Computed properties of Nb6PdGa (P3)

Nb6PdGa was modelled from Nb6PdGa (Pm-3; itself a constructed crystal) by rearranging the Ga and Pd atoms into a pattern of space group P3.

How was it computed?
Structure relaxed by r2SCAN in the program VASP. Relaxed separately: PBEsol (GPAW) and the machine-learned potential MACE-MPA-0.

Computing times, on virtual CPUs of a shared Intel Xeon server
Method | k-points | One run
r2SCAN (VASP) | 5×5×4 | not given
r2SCAN (GPAW) | 5×5×4 | 46 min on 8 CPUs
PBEsol (GPAW) | 5×5×4 | 6.6 min on 8 CPUs
SCAN+rVV10 (VASP) | 5×5×4 | not given
MACE-MPA-0 | n/a | under 1 s on 1 CPU
One run is the wall time to compute the 24-atom cell from scratch, at fixed geometry with those k-points, plus any analysis of its bands, orbitals and charges, which differs between methods.

The density of states is a broadened average over interpolated bands, and can be 20% or more from the value at the Fermi level itself.

Where are the atoms?
data_Nb6PdGa
_symmetry_space_group_name_H-M 'P3'
_symmetry_Int_Tables_number 143
_cell_length_a 7.301
_cell_length_b 7.301
_cell_length_c 8.935
_cell_angle_alpha 90
_cell_angle_beta 90
_cell_angle_gamma 120
loop_
_atom_site_label
_atom_site_fract_x
_atom_site_fract_y
_atom_site_fract_z
Ga1 0.6667 0.3333 0.8383
Ga2 0.3333 0.6667 0.1609
Pd1 0 0 0.5033
Nb1 0.4201 0.0831 0.0887
Nb2 0.0806 0.4194 0.4087
Nb3 0.2556 0.0019 0.7551
Nb4 0.3328 0.4139 0.9102
Nb5 0.2575 0.2582 0.252
Nb6 0.4259 0.333 0.5855
Pd2 0 0 0.002
Ga3 0.6667 0.3333 0.3335
Pd3 0.3333 0.6667 0.6615

What does the calculation predict?
Formation energy (eV/atom): r2SCAN gives −0.230, PBEsol gives −0.218, MACE-MPA-0 gives −0.200
Volume per atom (Å³): r2SCAN gives 17.19, PBEsol gives 16.78, MACE-MPA-0 gives 17.50
Bulk modulus (GPa): MACE-MPA-0 gives 146
Density of states within 0.4 eV of E_F (states/eV per atom): r2SCAN gives 0.96, PBEsol gives 1.02

It has no band gap in r2SCAN, and the states at the Fermi level are mainly Nb d.

What is known of its stability?
At 0 K, MACE-MPA-0 finds no imaginary vibration at the zone centre.